Relaxed point defects in Al2WO6 (P42/mnm)

Each is one defect in a periodic cell, named by the atoms that it adds and removes. Nearby atoms may have rearranged, and its site needn't be the most stable one. Unless it was free, the lattice is the bulk crystal's, which may come from another functional.

One interstitial Cu atom (Al20CuO60W10, charge +3), loosely relaxed in r2SCAN:
91
Lattice="4.4862 0 8.6042 4.4862 -8.9724 0 8.9724 4.4862 0" pbc="T T T"
W 9.01 -4.481 0.012
O 10.368 -3.116 0.005
W 8.929 -0.006 0
O 5.891 1.348 0.005
O 7.568 3.145 0.016
O 5.873 -7.639 0.087
O 3.08 -1.315 0.102
Al 6.736 -6.477 1.436
O 9.867 -5.396 1.434
O 3.61 -3.639 1.45
O 8.1 -3.605 1.429
Al 2.231 -2.49 1.427
Al 6.744 -2.28 1.42
Al 11.197 -2.206 1.427
O 5.362 -0.882 1.443
O 9.838 -0.885 1.423
O 8.076 0.906 1.427
O 5.356 -5.334 1.452
O 12.582 -3.61 1.456
Cu 2.242 0.002 1.477
O 3.695 0.992 1.475
Al 6.731 2.243 1.468
O 9.762 3.494 1.477
O 5.886 -7.658 2.794
O 3.102 -1.325 2.809
O 7.622 -5.79 2.901
O 12.077 -5.831 2.888
Al 4.483 -4.489 2.89
Al 9.003 -4.472 2.902
Al 13.362 -4.493 2.942
O 5.847 -3.143 2.881
O 10.343 -3.14 2.865
O 7.601 -1.357 2.862
O 12.095 -1.347 2.876
Al 4.586 0.009 2.926
Al 8.941 -0.021 2.89
O 5.865 1.349 2.88
O 10.321 1.309 2.896
O 8.11 -8.088 4.29
W 11.21 -6.723 4.346
O 5.352 -5.397 4.29
O 9.848 -5.369 4.32
O 8.127 -3.591 4.318
O 12.596 -3.597 4.332
W 6.743 -2.275 4.304
W 11.21 -2.227 4.307
O 5.362 -0.892 4.311
O 9.816 -0.9 4.305
O 8.083 0.873 4.295
O 12.587 0.904 4.291
W 11.183 2.224 4.336
O 9.846 3.609 4.295
W 6.762 -6.705 4.355
O 7.623 -5.806 5.741
Al 9.004 -4.462 5.713
Al 13.47 -4.488 5.728
O 10.35 -3.155 5.749
O 5.832 -3.139 5.733
O 14.83 -3.133 5.734
O 12.097 -1.337 5.733
Al 4.51 -0.024 5.676
Al 8.913 -0.015 5.668
Al 13.447 0.009 5.711
O 10.308 1.335 5.731
O 12.101 3.147 5.728
O 12.125 -5.856 5.752
O 7.588 -1.341 5.769
O 5.843 1.331 5.768
O 8.05 -8.027 7.114
O 9.885 -0.941 7.114
Al 11.247 -6.755 7.216
O 9.863 -5.412 7.193
O 14.37 -5.391 7.18
O 8.089 -3.553 7.195
O 12.618 -3.6 7.17
Al 11.283 -2.32 7.177
Al 6.686 -2.218 7.195
Al 15.634 -2.168 7.204
O 5.341 -0.867 7.232
O 14.314 -0.879 7.158
O 8.108 0.866 7.229
O 12.55 0.914 7.176
Al 11.222 2.254 7.172
W 17.753 -4.412 8.512
W 9.163 -0.06 8.509
O 7.597 -5.85 8.603
O 12.089 -5.834 8.588
W 8.974 -4.482 8.567
O 10.351 -3.123 8.599
O 12.064 -1.371 8.598
O 14.828 1.348 8.578

One interstitial Cu atom (Al20CuO60W10, charge +2, atomic moments summing to 0.9 μB), loosely relaxed in r2SCAN:
91
Lattice="4.4862 0 8.6042 4.4862 -8.9724 0 8.9724 4.4862 0" pbc="T T T"
O 5.861 -7.617 0.056
O 3.108 -1.356 0.051
Al 6.757 -6.498 1.415
O 9.86 -5.395 1.418
O 5.366 -5.336 1.437
O 3.601 -3.637 1.436
O 8.098 -3.599 1.415
O 12.575 -3.605 1.441
Al 2.213 -2.473 1.4
Al 6.739 -2.273 1.408
Al 11.201 -2.211 1.412
O 5.366 -0.885 1.435
O 9.841 -0.889 1.41
Cu 2.24 0.001 1.431
O 8.083 0.906 1.413
O 3.738 1.025 1.444
Al 6.728 2.241 1.437
O 9.717 3.46 1.445
O 5.867 -7.636 2.823
O 7.604 -1.352 2.848
O 3.107 -1.331 2.818
O 7.619 -5.782 2.888
O 12.063 -5.829 2.874
Al 4.485 -4.488 2.88
Al 8.996 -4.473 2.888
Al 13.369 -4.505 2.915
O 5.847 -3.138 2.866
O 10.339 -3.14 2.85
O 12.097 -1.35 2.863
Al 4.577 0.028 2.903
Al 8.946 -0.017 2.879
O 5.88 1.347 2.868
O 10.325 1.303 2.881
O 8.112 -8.085 4.278
W 6.737 -6.72 4.315
W 11.212 -6.722 4.326
O 5.35 -5.379 4.287
O 9.843 -5.368 4.307
O 8.121 -3.59 4.302
O 12.586 -3.606 4.312
W 6.74 -2.263 4.293
W 11.209 -2.233 4.295
O 5.364 -0.882 4.297
O 9.82 -0.897 4.292
O 8.092 0.877 4.289
O 12.591 0.898 4.284
W 11.204 2.238 4.3
O 9.84 3.606 4.281
O 12.118 -5.851 5.74
O 7.615 -5.816 5.727
Al 8.986 -4.476 5.7
Al 13.465 -4.488 5.709
O 10.339 -3.151 5.735
O 5.838 -3.133 5.723
O 14.826 -3.136 5.722
O 7.602 -1.338 5.747
O 12.097 -1.341 5.718
Al 4.503 -0.014 5.671
Al 8.937 -0.002 5.667
Al 13.452 0.007 5.697
O 10.316 1.343 5.714
O 12.101 3.145 5.716
O 5.84 1.336 5.752
O 8.058 -8.049 7.117
O 9.886 -0.918 7.115
O 14.316 -0.89 7.146
Al 11.234 -6.752 7.203
O 9.861 -5.404 7.175
O 14.361 -5.386 7.16
O 8.089 -3.568 7.171
O 12.609 -3.59 7.154
Al 11.264 -2.303 7.166
Al 6.707 -2.22 7.184
Al 15.654 -2.182 7.179
O 5.354 -0.875 7.21
O 8.099 0.877 7.209
O 12.559 0.907 7.156
Al 11.214 2.246 7.151
W 17.785 -4.443 8.526
W 9.128 -0.043 8.521
O 7.597 -5.852 8.59
O 12.085 -5.818 8.566
W 8.972 -4.483 8.559
W 13.495 -4.476 8.597
O 10.346 -3.119 8.587
O 14.852 -3.113 8.592
O 12.064 -1.372 8.587
W 13.419 -0.009 8.587
O 10.388 1.344 8.583
O 14.831 1.332 8.554
O 12.039 3.144 8.588

One interstitial Cu atom (Al40CuO120W20, charge +1), relaxed in r2SCAN:
181
Lattice="4.4862 8.9724 -8.6042 4.4862 8.9724 8.6042 8.9724 -4.4862 -8.6042" pbc="T T T"
O 12.576 5.365 -15.763
O 12.072 3.131 -14.335
Al 13.438 4.459 -14.298
W 11.209 2.234 -12.899
O 12.586 5.357 -12.905
W 11.217 6.732 -12.906
O 14.32 8.093 -12.907
O 10.317 1.35 -11.467
O 12.108 3.126 -11.474
Al 8.98 4.483 -11.497
O 10.33 5.835 -11.471
O 12.115 7.61 -11.474
Al 13.455 8.972 -11.495
O 9.906 8.089 -10.067
O 9.856 -0.867 -10.041
Al 11.23 2.231 -10.017
O 9.881 3.584 -10.036
O 8.089 5.353 -10.042
O 12.575 5.362 -10.038
Al 6.724 6.691 -10.03
Al 11.248 6.695 -10.021
O 14.344 8.077 -10.036
O 12.572 9.864 -10.039
Al 15.671 11.196 -10.035
W 8.954 0.027 -8.616
O 10.343 1.372 -8.606
O 7.602 3.115 -8.606
O 12.101 3.108 -8.604
W 8.991 4.46 -8.617
O 5.858 5.823 -8.616
O 10.34 5.855 -8.606
O 7.674 7.49 -8.627
O 12.083 7.596 -8.603
W 9.097 8.967 -8.643
W 13.456 8.966 -8.604
O 10.387 10.343 -8.616
O 14.822 10.333 -8.605
O 16.53 12.089 -8.616
Cu 6.731 8.97 -7.826
O 9.851 -0.837 -7.152
O 8.067 0.901 -7.174
Al 6.722 2.249 -7.191
Al 11.223 2.238 -7.191
O 5.364 3.591 -7.172
O 9.878 3.586 -7.175
O 8.094 5.323 -7.152
O 12.571 5.368 -7.173
Al 6.717 6.543 -7.162
Al 11.227 6.708 -7.189
O 9.854 8.095 -7.159
O 14.34 8.076 -7.171
O 12.569 9.866 -7.174
Al 11.242 11.237 -7.178
Al 15.675 11.195 -7.178
O 14.348 12.565 -7.175
O 5.266 7.959 -7.107
O 8.192 9.988 -7.107
O 7.608 7.607 -5.756
O 5.851 10.339 -5.755
O 7.616 -1.35 -5.737
Al 8.959 0.016 -5.71
O 5.833 1.354 -5.738
O 10.323 1.359 -5.73
O 7.622 3.128 -5.73
O 12.111 3.133 -5.737
Al 4.472 4.474 -5.707
Al 8.986 4.471 -5.71
O 5.843 5.785 -5.703
O 10.329 5.837 -5.738
O 12.1 7.621 -5.739
Al 8.993 9.002 -5.694
Al 13.449 8.973 -5.713
O 10.359 10.329 -5.731
O 14.802 10.313 -5.731
O 12.115 12.119 -5.731
O 7.616 12.161 -5.702
Al 13.468 13.459 -5.713
O 14.817 14.811 -5.739
O 5.362 -0.872 -4.301
O 3.608 0.877 -4.304
O 8.09 0.871 -4.298
W 6.722 2.242 -4.306
W 11.223 2.245 -4.306
O 5.348 3.597 -4.296
O 9.855 3.616 -4.298
O 3.607 5.356 -4.299
O 8.111 5.367 -4.303
O 12.583 5.36 -4.301
W 6.746 6.733 -4.293
W 11.214 6.728 -4.302
O 5.364 8.095 -4.297
O 9.845 8.103 -4.301
O 14.325 8.094 -4.3
O 12.586 9.849 -4.297
O 8.095 9.851 -4.297
W 6.712 11.214 -4.292
W 11.222 11.226 -4.294
O 9.852 12.59 -4.299
O 14.331 12.583 -4.297
O 12.593 14.338 -4.301
O 3.137 -1.352 -2.863
Al 4.476 0.014 -2.909
O 10.322 1.345 -2.877
O 5.841 1.354 -2.864
O 3.133 3.137 -2.87
O 7.623 3.142 -2.877
O 12.103 3.133 -2.863
Al 4.49 4.486 -2.89
Al 8.976 4.488 -2.891
O 5.847 5.834 -2.872
O 10.316 5.85 -2.87
O 7.624 7.624 -2.866
O 12.101 7.625 -2.867
Al 4.484 8.961 -2.887
Al 8.975 8.984 -2.887
Al 13.451 8.977 -2.893
O 5.835 10.322 -2.866
O 10.323 10.334 -2.869
O 7.611 12.112 -2.871
O 12.114 12.11 -2.862
Al 8.969 13.46 -2.89
O 10.326 14.809 -2.871
O 12.526 5.371 -1.462
O 3.606 0.895 -1.41
Al 2.249 2.282 -1.425
Al 6.76 2.264 -1.43
O 5.386 3.594 -1.427
O 9.859 3.596 -1.435
O 3.611 5.381 -1.436
O 8.087 5.383 -1.432
Al 6.739 6.733 -1.413
Al 11.183 6.765 -1.417
O 5.384 8.076 -1.435
O 9.856 8.098 -1.433
O 8.075 9.87 -1.435
O 12.551 9.876 -1.432
Al 6.72 11.213 -1.413
Al 11.201 11.229 -1.413
O 9.848 12.565 -1.436
O 8.073 14.352 -1.427
O 1.301 1.481 -0.022
O 7.609 3.126 0
O 3.115 3.151 -0.01
W 4.513 4.504 -0.001
W 8.975 4.494 0
W 13.334 4.493 -0.038
O 5.87 5.862 0.002
O 10.348 5.864 0.001
O 7.605 7.61 0.001
O 12.09 7.605 -0.001
W 4.497 8.956 0.005
W 8.962 8.989 0.005
O 5.854 10.335 0.001
O 10.331 10.352 -0.001
O 7.589 12.083 0.003
W 8.946 13.441 -0.001
Al 2.257 2.428 1.443
O 5.384 3.595 1.431
O 3.608 5.382 1.433
O 8.09 5.383 1.433
Al 6.744 6.735 1.417
Al 11.204 6.751 1.415
O 5.385 8.078 1.438
O 9.86 8.092 1.431
O 8.073 9.868 1.438
Al 6.715 11.21 1.418
O 8.074 14.35 1.431
Al 4.5 4.499 2.897
O 5.851 5.84 2.869
O 7.626 7.624 2.872
Al 4.485 8.969 2.89
Al 8.973 8.978 2.89
O 5.833 10.322 2.872
O 7.608 12.105 2.87
O 3.625 5.376 4.309
W 6.742 6.729 4.301
O 5.364 8.096 4.3
W 6.716 11.217 4.302
Al 4.496 8.959 5.696
O 5.835 10.325 5.741
O 5.367 8.079 7.194
